Relaxed structures from a DFT study of these cases:
- HfCl4 adsorbed on a full inhibitor layer of ethanol (bound by EtOH → C2H5O* + H*; 5.1 per nm²) on bare C54-TiSi2(001)
- the reaction HfCl4 → HfCl3* + Cl* at a full inhibitor layer of ethanol (bound by EtOH → C2H5O* + H*; 5.1 per nm²) on bare C54-TiSi2(001)
- the reaction [C2H5O]* + HfCl4 → Cl* + [C2H5O]HfCl3 at a full inhibitor layer of ethanol (bound by EtOH → C2H5O* + H*; 5.1 per nm²) on bare C54-TiSi2(001)
- HfCl4 adsorbed on a full inhibitor layer of ethanol (bound by EtOH → C2H5O* + H*; 5.1 per nm²), less one molecule per cell, on bare C54-TiSi2(001)
- the reaction HfCl4 → HfCl3* + Cl* at a full inhibitor layer of ethanol (bound by EtOH → C2H5O* + H*; 5.1 per nm²), less one molecule per cell, on bare C54-TiSi2(001)

They can include metastable forms and reference structures, such as a clean host or a free molecule. Learned potentials proposed many of the starting structures, and made any amorphous part.

A slab (C14Cl4H42HfO7Si64Ti32), relaxed in r2SCAN+rVV10 with the first 48 atoms held:
164
Lattice="12.5473 0 0 -1.763 12.492 0 0 0 30" pbc="T T F"
Si 4.962 0.254 6
Ti 2.242 0.781 6
Si 12.07 1.307 6
Si 9.447 1.816 6
Ti 6.727 2.342 6
Si 4.008 2.869 6
Si 1.384 3.377 6
Ti 11.212 3.904 6
Si 8.493 4.43 6
Si 5.869 4.939 6
Ti 3.15 5.465 6
Si 0.43 5.992 6
Si 10.354 6.5 6
Ti 7.634 7.027 6
Si 4.915 7.553 6
Si 2.292 8.062 6
Ti -0.428 8.588 6
Si 9.4 9.115 6
Si 6.776 9.623 6
Ti 4.057 10.15 6
Si 1.338 10.676 6
Si -1.286 11.184 6
Ti 8.542 11.711 6
Si 5.822 12.238 6
Ti 0 0 8.127
Si 9.828 0.527 8.127
Si 7.204 1.035 8.127
Ti 4.485 1.562 8.127
Si 1.765 2.088 8.127
Si 11.689 2.596 8.127
Ti 8.97 3.123 8.127
Si 6.25 3.65 8.127
Si 3.627 4.158 8.127
Ti 0.907 4.684 8.127
Si 10.735 5.211 8.127
Si 8.112 5.719 8.127
Ti 5.392 6.246 8.127
Si 2.673 6.773 8.127
Si 0.049 7.281 8.127
Ti 9.877 7.808 8.127
Si 7.158 8.334 8.127
Si 4.534 8.842 8.127
Ti 1.815 9.369 8.127
Si -0.905 9.896 8.127
Si 9.019 10.404 8.127
Ti 6.299 10.931 8.127
Si 3.58 11.457 8.127
Si 0.956 11.965 8.127
Ti 2.686 3.119 10.247
Si 7.229 11.975 10.241
Si 3.588 0.513 10.294
Si 0.924 1.048 10.287
Ti 10.769 1.56 10.286
Si 8.042 2.058 10.273
Si 5.39 2.605 10.306
Si -0.027 3.651 10.336
Si 9.935 4.18 10.269
Si 4.48 5.189 10.26
Si 1.804 5.749 10.301
Ti -0.887 6.279 10.256
Si 8.977 6.743 10.263
Si 6.283 7.286 10.257
Si 0.873 8.354 10.314
Si 10.803 8.853 10.256
Ti 8.095 9.351 10.268
Si 5.393 9.866 10.282
Si 2.722 10.424 10.271
Ti 0.011 10.966 10.284
Si 9.856 11.433 10.261
Ti 4.525 12.479 10.255
Ti 7.213 4.64 10.372
Ti 3.584 7.827 10.358
Si 11.319 0.142 12.3
Si 6.055 1.393 12.32
Si 2.96 1.739 12.317
Si 2.25 4.438 12.332
Si 6.707 6.139 12.311
Si 4.138 6.362 12.328
Si 8.605 7.951 12.306
Si 0.462 9.635 12.31
Si 7.595 10.777 12.284
Si 4.996 11.075 12.326
Si 10.26 2.909 12.391
Si -0.503 4.983 12.351
Si 11.233 7.582 12.403
Ti 9.473 5.514 12.546
Si 3.045 9.197 12.52
Si -0.437 12.257 12.52
Ti 8.602 0.727 12.595
Ti 0.369 2.318 12.62
Si 7.753 3.261 12.581
Ti 4.871 3.887 12.62
Ti 5.886 8.592 12.595
Ti 10.284 10.097 12.607
Ti 2.371 11.74 12.638
Ti 1.353 6.944 12.667
H 5.237 0.778 13.439
H 3.744 2.396 13.477
H 1.605 3.646 13.488
H 11.17 2.552 13.618
H -0.288 7.276 13.707
O 2.606 8.286 13.944
H -0.27 11.819 13.942
H 7.638 3.6 14.041
O 8.781 0.861 14.377
O 5.118 4.013 14.386
O 6.004 8.781 14.398
O 10.086 10.223 14.374
O 2.33 11.833 14.46
O 9.477 5.552 14.565
Cl 0.749 1.905 14.9
H 7.442 5.58 14.858
H 1.696 9.887 14.918
Hf 11.514 5.751 14.953
Cl 1.466 5.788 15.104
C 1.989 8.862 15.139
H 7.194 10.279 15.119
H 8.306 7.05 15.327
H 5.108 0.837 15.412
C 8.339 5.956 15.363
H 1.094 8.284 15.351
C 6.31 9.702 15.416
H 9.106 2.559 15.461
H 5.486 10.428 15.487
C 9.211 1.472 15.568
H 9.031 11.484 15.568
C 2.868 12.362 15.643
H 10.283 1.271 15.697
C 9.76 10.666 15.666
C 5.194 3.91 15.777
H 6.217 3.601 16.038
H 5.45 6.04 16.018
H 3.666 11.694 15.995
H -1.132 12.013 15.952
H 4.507 3.121 16.112
H 3.834 9.395 16.097
H 3.793 5.468 16.248
Cl 11.134 7.689 16.238
H 9.274 9.838 16.194
C 2.948 8.796 16.295
H 2.788 0.718 16.362
C 4.84 5.232 16.43
C -1.57 11.139 16.43
H 3.255 7.767 16.485
H -0.825 10.346 16.487
H 7.351 1.184 16.617
Cl 11.448 4.085 16.615
C 3.573 0.046 16.71
H 7.424 8.384 16.718
C 8.413 0.969 16.752
H 8.431 4.36 16.814
C 8.386 5.449 16.782
C 6.543 9.026 16.751
H 6.771 12.382 16.867
H 5.684 8.418 17.037
H 1.355 11.58 16.967
H 2.459 9.184 17.191
H 7.475 5.773 17.289
H 9.242 5.844 17.328
H 10.683 11.415 17.446
H 5.005 5.18 17.509
H 6.705 9.78 17.525
H 4.023 0.466 17.612
H 8.756 1.455 17.667

A slab (C14Cl4H42HfO7Si64Ti32), relaxed in r2SCAN+rVV10 with the first 48 atoms held:
164
Lattice="12.5473 0 0 -1.763 12.492 0 0 0 30" pbc="T T F"
Si 4.962 0.254 6
Ti 2.242 0.781 6
Si 12.07 1.307 6
Si 9.447 1.816 6
Ti 6.727 2.342 6
Si 4.008 2.869 6
Si 1.384 3.377 6
Ti 11.212 3.904 6
Si 8.493 4.43 6
Si 5.869 4.939 6
Ti 3.15 5.465 6
Si 0.43 5.992 6
Si 10.354 6.5 6
Ti 7.634 7.027 6
Si 4.915 7.553 6
Si 2.292 8.062 6
Ti -0.428 8.588 6
Si 9.4 9.115 6
Si 6.776 9.623 6
Ti 4.057 10.15 6
Si 1.338 10.676 6
Si -1.286 11.184 6
Ti 8.542 11.711 6
Si 5.822 12.238 6
Ti 0 0 8.127
Si 9.828 0.527 8.127
Si 7.204 1.035 8.127
Ti 4.485 1.562 8.127
Si 1.765 2.088 8.127
Si 11.689 2.596 8.127
Ti 8.97 3.123 8.127
Si 6.25 3.65 8.127
Si 3.627 4.158 8.127
Ti 0.907 4.684 8.127
Si 10.735 5.211 8.127
Si 8.112 5.719 8.127
Ti 5.392 6.246 8.127
Si 2.673 6.773 8.127
Si 0.049 7.281 8.127
Ti 9.877 7.808 8.127
Si 7.158 8.334 8.127
Si 4.534 8.842 8.127
Ti 1.815 9.369 8.127
Si -0.905 9.896 8.127
Si 9.019 10.404 8.127
Ti 6.299 10.931 8.127
Si 3.58 11.457 8.127
Si 0.956 11.965 8.127
Ti 2.69 3.117 10.25
Si 7.216 11.976 10.242
Ti 6.276 0.006 10.309
Si 3.57 0.514 10.293
Si 0.908 1.052 10.283
Ti 10.763 1.566 10.275
Si 8.026 2.071 10.263
Si 5.41 2.605 10.32
Si -0.031 3.652 10.338
Si 9.937 4.191 10.268
Ti 7.217 4.646 10.345
Si 4.49 5.175 10.258
Si 1.81 5.748 10.299
Ti -0.881 6.275 10.259
Si 8.981 6.744 10.266
Si 6.292 7.286 10.255
Ti 3.595 7.814 10.34
Si 0.875 8.344 10.319
Si 10.804 8.85 10.256
Ti 8.091 9.353 10.269
Si 5.394 9.874 10.274
Si 2.721 10.41 10.258
Ti 0.01 10.957 10.29
Si 9.858 11.428 10.259
Si 11.303 0.149 12.281
Si 2.955 1.716 12.3
Si 2.236 4.421 12.338
Si 6.706 6.123 12.298
Si 4.136 6.354 12.312
Si 8.601 7.956 12.304
Si 0.471 9.616 12.322
Si 7.583 10.78 12.287
Si 4.975 11.053 12.33
Si 6.074 1.421 12.437
Si 10.25 2.913 12.376
Si -0.497 4.984 12.36
Si 11.234 7.582 12.404
Si 7.724 3.287 12.55
Si 3.079 9.167 12.485
Si -0.469 12.259 12.506
Ti 8.625 0.748 12.582
Ti 0.367 2.317 12.625
Ti 4.888 3.904 12.63
Ti 9.47 5.518 12.565
Ti 5.899 8.589 12.588
Ti 10.275 10.098 12.612
Ti 2.275 11.651 12.586
Ti 1.365 6.931 12.675
H 3.83 2.283 13.432
H 1.645 3.62 13.52
H 11.146 2.56 13.602
H -0.263 7.294 13.692
H 5.698 1.043 13.831
O 2.732 8.256 13.922
H -0.325 11.839 13.933
H 7.677 3.74 13.987
O 8.708 0.896 14.368
O 5.008 4.11 14.41
O 6.089 8.666 14.379
O 10.054 10.342 14.38
O 2.236 11.985 14.351
O 9.487 5.592 14.584
Cl 0.624 1.926 14.927
H 7.453 5.743 14.859
Hf 11.523 5.818 14.954
Cl 1.468 5.844 15.087
H 2.529 9.951 15.079
H 9.599 12.212 15.057
C 2.371 8.88 15.192
H 6.45 11.223 15.26
H 4.57 1.106 15.437
C 8.368 6.043 15.382
H 8.413 7.135 15.387
H 1.305 8.709 15.361
C 3.839 0.286 15.498
H 2.84 0.735 15.471
H 9.372 2.438 15.532
H 7.733 9.122 15.496
C 9.79 11.209 15.462
C 8.851 1.477 15.639
H 4.373 5.663 15.555
C 6.64 9.099 15.595
H 6.875 2.34 15.727
C 4.799 4.66 15.683
H -0.685 11.518 15.945
H 2.972 3.549 15.985
H 4.259 8.322 16.037
H 5.029 10.471 15.995
C 6.12 10.47 15.977
H 8.873 10.871 15.958
H 9.497 0.826 16.242
H 5.775 4.77 16.172
Cl 11.15 7.802 16.162
C 7.502 1.66 16.308
C 3.209 8.333 16.323
H 6.984 0.702 16.393
H 6.397 8.36 16.37
C 3.888 3.79 16.527
C 10.932 11.271 16.456
H 2.912 7.326 16.605
Cl 11.472 4.199 16.67
H 4.389 2.861 16.804
H 8.346 4.402 16.783
C 8.372 5.492 16.786
H 3.272 11.56 16.832
C 2.272 11.996 16.781
H 1.535 11.197 16.874
H 11.056 10.329 16.986
H 6.485 10.75 16.969
H 3.092 8.982 17.195
H 10.729 12.065 17.179
H 7.635 2.071 17.311
H 9.245 5.818 17.347
H 7.479 5.86 17.298
H 3.61 4.318 17.442
H 3.913 0.176 17.633

A slab (C14H42O7Si64Ti32), relaxed in r2SCAN+rVV10 with the first 48 atoms held:
159
Lattice="12.5473 0 0 -1.763 12.492 0 0 0 25" pbc="T T F"
Si 4.962 0.254 6
Ti 2.242 0.781 6
Si 12.07 1.307 6
Si 9.447 1.816 6
Ti 6.727 2.342 6
Si 4.008 2.869 6
Si 1.384 3.377 6
Ti 11.212 3.904 6
Si 8.493 4.43 6
Si 5.869 4.939 6
Ti 3.15 5.465 6
Si 0.43 5.992 6
Si 10.354 6.5 6
Ti 7.634 7.027 6
Si 4.915 7.553 6
Si 2.292 8.062 6
Ti -0.428 8.588 6
Si 9.4 9.115 6
Si 6.776 9.623 6
Ti 4.057 10.15 6
Si 1.338 10.676 6
Si -1.286 11.184 6
Ti 8.542 11.711 6
Si 5.822 12.238 6
Ti 0 0 8.127
Si 9.828 0.527 8.127
Si 7.204 1.035 8.127
Ti 4.485 1.562 8.127
Si 1.765 2.088 8.127
Si 11.689 2.596 8.127
Ti 8.97 3.123 8.127
Si 6.25 3.65 8.127
Si 3.627 4.158 8.127
Ti 0.907 4.684 8.127
Si 10.735 5.211 8.127
Si 8.112 5.719 8.127
Ti 5.392 6.246 8.127
Si 2.673 6.773 8.127
Si 0.049 7.281 8.127
Ti 9.877 7.808 8.127
Si 7.158 8.334 8.127
Si 4.534 8.842 8.127
Ti 1.815 9.369 8.127
Si -0.905 9.896 8.127
Si 9.019 10.404 8.127
Ti 6.299 10.931 8.127
Si 3.58 11.457 8.127
Si 0.956 11.965 8.127
Si -0.052 3.675 10.229
Ti 6.275 0.006 10.302
Si 3.586 0.515 10.324
Si 0.924 1.038 10.255
Ti 10.768 1.56 10.294
Si 8.044 2.069 10.283
Si 5.399 2.604 10.333
Ti 2.678 3.126 10.292
Si 9.912 4.17 10.273
Ti 7.208 4.632 10.349
Si 4.496 5.158 10.254
Si 1.837 5.709 10.272
Ti -0.88 6.275 10.268
Si 8.981 6.723 10.269
Si 6.302 7.267 10.268
Ti 3.597 7.819 10.323
Si 0.875 8.368 10.277
Si 10.788 8.858 10.258
Ti 8.103 9.342 10.275
Si 5.402 9.876 10.28
Si 2.724 10.418 10.264
Ti 0.007 10.973 10.312
Si 9.848 11.423 10.262
Si 7.218 11.971 10.254
Si 11.331 0.154 12.307
Si 2.91 1.702 12.347
Si -0.396 4.906 12.262
Si 6.739 6.103 12.321
Si 4.141 6.369 12.272
Si 8.654 7.926 12.316
Si 0.488 9.608 12.306
Si 7.579 10.764 12.298
Si 4.985 11.064 12.338
Si 6.082 1.42 12.422
Ti 0.357 2.338 12.387
Si 10.334 2.917 12.417
Si 11.344 7.624 12.413
Si 2.084 4.396 12.462
Ti 1.346 6.978 12.45
Si 3.071 9.122 12.466
Ti 8.636 0.745 12.603
Si 7.747 3.287 12.574
Ti 4.844 3.93 12.626
Ti 9.497 5.482 12.609
Ti 5.891 8.578 12.587
Ti 10.27 10.06 12.595
Ti 2.296 11.618 12.617
Si -0.491 12.295 12.601
H 3.779 2.261 13.477
H 11.386 2.438 13.628
H 1.539 3.292 13.62
H -0.208 7.059 13.643
H 5.578 0.991 13.767
O 2.638 8.085 13.853
H 7.65 3.704 14.02
H -0.361 11.905 14.046
O 8.702 0.874 14.399
O 5.045 4.099 14.417
O 9.674 5.576 14.401
O 5.966 8.585 14.385
O 10.173 10.156 14.392
O 2.2 11.859 14.413
H 1.459 9.29 15.049
C 2.316 8.613 15.151
H -0.438 5.061 15.335
H 9.2 2.551 15.445
H 5.173 5.901 15.363
H 6.875 10.925 15.393
C 3.744 0.15 15.547
H 4.321 1.083 15.45
H 10.558 7.041 15.502
H 3.175 9.204 15.483
H 2.679 0.43 15.578
C 8.803 1.542 15.624
C 5.378 4.836 15.555
C 10.195 6.009 15.622
H 10.212 11.8 15.592
H 6.741 2.154 15.676
H 6.461 4.743 15.731
H 1.167 6.891 15.74
H 7.485 8.521 15.739
C 6.429 8.825 15.68
C 10.204 10.702 15.673
H -0.217 10.537 15.898
H 5.231 10.592 15.928
C 6.273 10.29 16.047
C 11.318 5.1 16.088
C 2.02 7.475 16.095
H 10.952 4.083 16.244
H 2.882 6.811 16.185
H 9.285 10.417 16.204
H 9.527 1.006 16.253
C 7.453 1.622 16.311
H 9.383 6.028 16.362
H 5.863 8.192 16.379
C -1.117 10.221 16.427
H 7.063 0.621 16.505
H -1.115 9.131 16.495
H 3.522 4.402 16.559
C 4.595 4.34 16.756
H 3.433 11.647 16.793
C 2.376 11.917 16.819
H 4.844 3.3 16.971
H 11.745 5.466 17.025
H 1.79 11.006 16.952
H 1.776 7.866 17.086
H 6.575 10.461 17.084
H 7.542 2.154 17.262
H -1.095 10.636 17.437
H 4.824 4.942 17.639
H 3.972 0.071 17.684

A slab (C14H42O7Si64Ti32), relaxed in r2SCAN+rVV10 with the first 48 atoms held:
159
Lattice="12.5473 0 0 -1.763 12.492 0 0 0 25" pbc="T T F"
Si 4.962 0.254 6
Ti 2.242 0.781 6
Si 12.07 1.307 6
Si 9.447 1.816 6
Ti 6.727 2.342 6
Si 4.008 2.869 6
Si 1.384 3.377 6
Ti 11.212 3.904 6
Si 8.493 4.43 6
Si 5.869 4.939 6
Ti 3.15 5.465 6
Si 0.43 5.992 6
Si 10.354 6.5 6
Ti 7.634 7.027 6
Si 4.915 7.553 6
Si 2.292 8.062 6
Ti -0.428 8.588 6
Si 9.4 9.115 6
Si 6.776 9.623 6
Ti 4.057 10.15 6
Si 1.338 10.676 6
Si -1.286 11.184 6
Ti 8.542 11.711 6
Si 5.822 12.238 6
Ti 0 0 8.127
Si 9.828 0.527 8.127
Si 7.204 1.035 8.127
Ti 4.485 1.562 8.127
Si 1.765 2.088 8.127
Si 11.689 2.596 8.127
Ti 8.97 3.123 8.127
Si 6.25 3.65 8.127
Si 3.627 4.158 8.127
Ti 0.907 4.684 8.127
Si 10.735 5.211 8.127
Si 8.112 5.719 8.127
Ti 5.392 6.246 8.127
Si 2.673 6.773 8.127
Si 0.049 7.281 8.127
Ti 9.877 7.808 8.127
Si 7.158 8.334 8.127
Si 4.534 8.842 8.127
Ti 1.815 9.369 8.127
Si -0.905 9.896 8.127
Si 9.019 10.404 8.127
Ti 6.299 10.931 8.127
Si 3.58 11.457 8.127
Si 0.956 11.965 8.127
Si -0.051 3.676 10.226
Si 3.597 0.512 10.325
Si 0.931 1.038 10.255
Ti 10.768 1.561 10.294
Si 8.047 2.06 10.291
Si 5.388 2.608 10.322
Ti 2.676 3.128 10.292
Si 9.908 4.172 10.276
Si 4.485 5.165 10.261
Si 1.84 5.706 10.271
Ti -0.883 6.278 10.271
Si 8.978 6.724 10.268
Si 6.294 7.268 10.271
Ti 3.59 7.827 10.34
Si 0.875 8.374 10.271
Si 10.785 8.864 10.257
Ti 8.103 9.343 10.274
Si 5.396 9.875 10.288
Si 2.729 10.424 10.277
Ti 0.007 10.978 10.308
Si 9.846 11.424 10.26
Si 7.225 11.969 10.254
Ti 4.521 12.487 10.26
Ti 7.202 4.631 10.368
Si 11.326 0.155 12.304
Si 6.055 1.382 12.348
Si -0.395 4.902 12.255
Si 6.761 6.125 12.334
Si 4.166 6.377 12.29
Si 8.672 7.931 12.313
Si 0.485 9.62 12.296
Si 7.589 10.765 12.298
Si 5.002 11.09 12.338
Si 2.898 1.711 12.357
Ti 0.345 2.337 12.384
Si 10.326 2.916 12.418
Ti 1.342 6.979 12.442
Si 11.345 7.634 12.417
Si 2.081 4.397 12.462
Si 3.034 9.125 12.508
Ti 8.613 0.731 12.613
Si 7.769 3.278 12.595
Ti 4.819 3.903 12.641
Ti 9.513 5.484 12.612
Ti 5.885 8.588 12.594
Ti 10.272 10.071 12.596
Si -0.488 12.291 12.593
Ti 2.37 11.682 12.662
H 5.258 0.731 13.473
H 3.724 2.319 13.5
H 11.376 2.435 13.628
H 1.52 3.285 13.61
H -0.218 7.06 13.64
O 2.529 8.062 13.89
H -0.37 11.86 14.021
H 7.624 3.629 14.051
O 8.752 0.855 14.404
O 5.071 4.038 14.415
O 9.718 5.554 14.4
O 6.004 8.692 14.396
O 10.163 10.192 14.396
O 2.181 11.779 14.486
H 1.254 9.369 14.866
C 1.964 8.569 15.117
H -0.322 5.027 15.263
H 8.525 8.294 15.277
H 4.785 0.925 15.383
H 5.024 6.535 15.388
H 6.936 10.214 15.382
H 2.301 1.192 15.503
H 9.214 2.524 15.479
H 3.619 9.863 15.536
H 10.492 11.892 15.471
C 4.142 0.066 15.633
C 8.925 1.475 15.643
H 1.407 7.742 15.566
C 6.583 9.187 15.569
C 10.139 10.86 15.621
C 5.342 4.429 15.724
C 10.254 5.814 15.662
H 10.586 6.862 15.692
H 6.433 4.52 15.841
H 6.843 1.907 15.918
H 11.1 3.844 15.94
H 3.58 5.653 15.911
C 11.414 4.889 15.982
C 4.66 5.744 16.048
C 7.725 8.298 16.021
C 3.047 9.078 16.033
H 9.099 10.919 15.972
C 2.834 0.563 16.219
H 9.754 0.981 16.169
H 7.374 7.273 16.159
H 3.726 8.273 16.315
H 5.811 9.241 16.347
H -0.512 10.089 16.277
H 5.004 3.638 16.408
H 9.457 5.699 16.409
H 2.921 11.957 16.376
C 7.648 1.403 16.455
H 0.424 12.222 16.494
H 7.356 0.363 16.618
C 11.007 10.147 16.639
H 10.644 9.132 16.808
H 2.598 9.495 16.937
H 11.798 5.099 16.984
H 8.136 8.657 16.969
H 3.037 1.156 17.115
H 4.86 6.031 17.084
H 7.78 1.888 17.425
H 11.001 10.684 17.59
